Relaxed point defects in TlScW2O8 (C2/c)

Each is one defect in a periodic cell, named by the atoms that it adds and removes. Nearby atoms may have rearranged, and its site needn't be the most stable one. Unless it was free, the lattice is the bulk crystal's, which may come from another functional.

One Tl vacancy (O64Sc8Tl7W16), relaxed in r2SCAN:
95
Lattice="-10.7587 0 -0.121 -11.7248 0 -11.3086 6.8285 -10.0847 16.8419" pbc="T T T"
O -17.223 -0.726 -8.918
O -19.908 -1.152 -8.349
O -12.571 -1.513 -7.933
Tl -15.398 -2.084 -7.16
W -7.751 -0.011 -7.22
O -18.218 -1.517 -6.393
O -10.868 -1.148 -5.979
O -13.571 -0.741 -5.406
O -9.62 -3.54 -5.093
O -16.154 -1.002 -4.615
Tl -12.466 -2.974 -4.332
Sc -7.086 -2.258 -4.271
O -8.778 -1.002 -4.048
O -15.311 -3.54 -3.57
O -11.361 -0.741 -3.257
O -7.93 -3.901 -3.148
O -14.063 -1.148 -2.684
O -10.65 -4.298 -2.58
O -6.713 -1.517 -2.27
O -13.228 -4.036 -1.787
W -7.282 -5.07 -1.62
Sc -14.928 -2.793 -1.577
Tl -9.534 -2.084 -1.503
W -11.79 -5.046 -1.393
W -6.422 -0.011 -1.322
O -5.857 -4.047 -1.211
O -12.361 -1.513 -0.73
O -10.389 -6.189 -0.379
O -8.426 -4.308 -0.419
O -5.024 -1.152 -0.314
O -11.129 -3.892 0.144
O -13.091 -5.777 0.189
O -7.709 -0.726 0.255
O -3.792 -3.529 0.554
O -15.672 -6.05 0.97
O -10.282 -1.006 1.031
W -9.719 -5.032 1.146
Sc -6.603 -7.305 1.323
Tl -6.603 -2.903 1.323
W -14.247 -5.032 1.379
Sc -1.224 -2.239 1.383
O -8.293 -6.05 1.554
O -2.925 -1.006 1.615
O -9.415 -3.529 2.092
O -10.875 -5.777 2.336
O -2.078 -3.892 2.502
O -13.576 -6.189 2.903
O -4.781 -4.308 3.064
O -6.206 -6.573 3.313
O -12.745 -9.081 3.801
O -7.35 -4.047 3.856
Sc -14.465 -7.832 4.046
W -1.417 -5.046 4.039
Tl -9.035 -7.135 4.111
Sc -9.037 -2.793 4.102
W -5.925 -5.07 4.265
O -5.361 -9.091 4.375
O 0.021 -4.036 4.433
O -11.868 -6.552 4.856
O -7.972 -9.358 5.171
O -4.5 -6.163 5.249
O -2.557 -4.298 5.225
O -10.646 -8.928 5.73
O -7.211 -5.791 5.82
O -5.277 -3.901 5.794
O -3.273 -8.559 6.132
O -9.796 -6.051 6.628
W -9.22 -10.044 6.739
W -3.901 -5.068 6.82
W -13.78 -10.044 6.973
Sc -0.741 -7.287 6.977
W -8.34 -5.068 7.013
O -2.445 -6.051 7.205
O -8.968 -8.559 7.702
O -5.03 -5.791 8.013
O -1.594 -8.928 8.103
O -7.741 -6.163 8.584
O -4.269 -9.358 8.662
O -0.373 -6.552 8.977
O -6.88 -9.091 9.459
Sc -8.535 -7.832 9.666
Tl -3.205 -7.135 9.722
W -5.446 -10.079 9.831
O 0.505 -9.081 10.032
O -6.035 -6.573 10.52
O -2.079 -9.351 10.815
O -4.791 -8.941 11.376
O 2.579 -8.569 11.814
W -3.386 -10.083 12.392
W -7.889 -10.083 12.629
Tl -0.258 -7.989 12.571
O -3.095 -8.569 13.327
O 4.275 -8.941 13.766
O 1.563 -9.351 14.327
W 4.93 -10.079 15.311
